Relaxed crystal structures

Li3PSe4 (I-42m), relaxed in r2SCAN:
{"group": "I-42m", "cell": {"a": 5.927, "c": 10.487}, "sites": [["Li", "2a", 0, 0, 0], ["Li", "4d", 0, 0.5, 0.25], ["P", "2b", 0, 0, 0.5], ["Se", "8i", 0.2159, 0.2159, 0.3782]]}

Li3PS4 (Pnma), relaxed in r2SCAN:
{"group": "Pnma", "cell": {"a": 13.444, "b": 7.804, "c": 6.165}, "sites": [["Li", "8d", 0.1574, 0.4965, 0.3017], ["Li", "4c", 0.4285, 0.75, 0.2223], ["P", "4c", 0.4051, 0.25, 0.3062], ["S", "8d", 0.3325, 0.0347, 0.2015], ["S", "4c", 0.0478, 0.25, 0.3062], ["S", "4c", 0.0948, 0.75, 0.1398]]}

K3SbO4 (Pmn21), relaxed in r2SCAN:
{"group": "Pmn2_1", "cell": {"a": 8.067, "b": 6.972, "c": 6.243}, "sites": [["K", "4b", 0.2421, 0.3231, 0], ["K", "2a", 0, 0.1537, 0.4971], ["Sb", "2a", 0, 0.8215, 0.0133], ["O", "4b", 0.1931, 0.6934, 0.9188], ["O", "2a", 0, 0.0786, 0.9186], ["O", "2a", 0, 0.8181, 0.3149]]}

Li3PS4 (P-43m), relaxed in r2SCAN:
{"group": "P-43m", "cell": {"a": 5.388}, "sites": [["Li", "3c", 0, 0.5, 0.5], ["P", "1a", 0, 0, 0], ["S", "4e", 0.2202, 0.2202, 0.2202]]}

Li3PS4 (Pmc21), relaxed in r2SCAN:
{"group": "Pmc2_1", "cell": {"a": 7.824, "b": 6.472, "c": 12.386}, "sites": [["Li", "2b", 0.5, 0.6657, 0], ["Li", "4c", 0.2468, 0.1321, 0.0057], ["Li", "2a", 0, -0.0168, 0.2522], ["Li", "4c", 0.2534, 0.4892, 0.2539], ["P", "2a", 0, 0.6377, 0.005], ["P", "2b", 0.5, -0.0139, 0.2539], ["S", "4c", 0.2149, 0.4897, 0.9487], ["S", "2a", 0, 0.9387, 0.9537], ["S", "2a", 0, 0.627, 0.171], ["S", "4c", 0.2861, 0.1336, 0.1983], ["S", "2b", 0.5, 0.6871, 0.1999], ["S", "2b", 0.5, -0.0112, 0.4194]]}
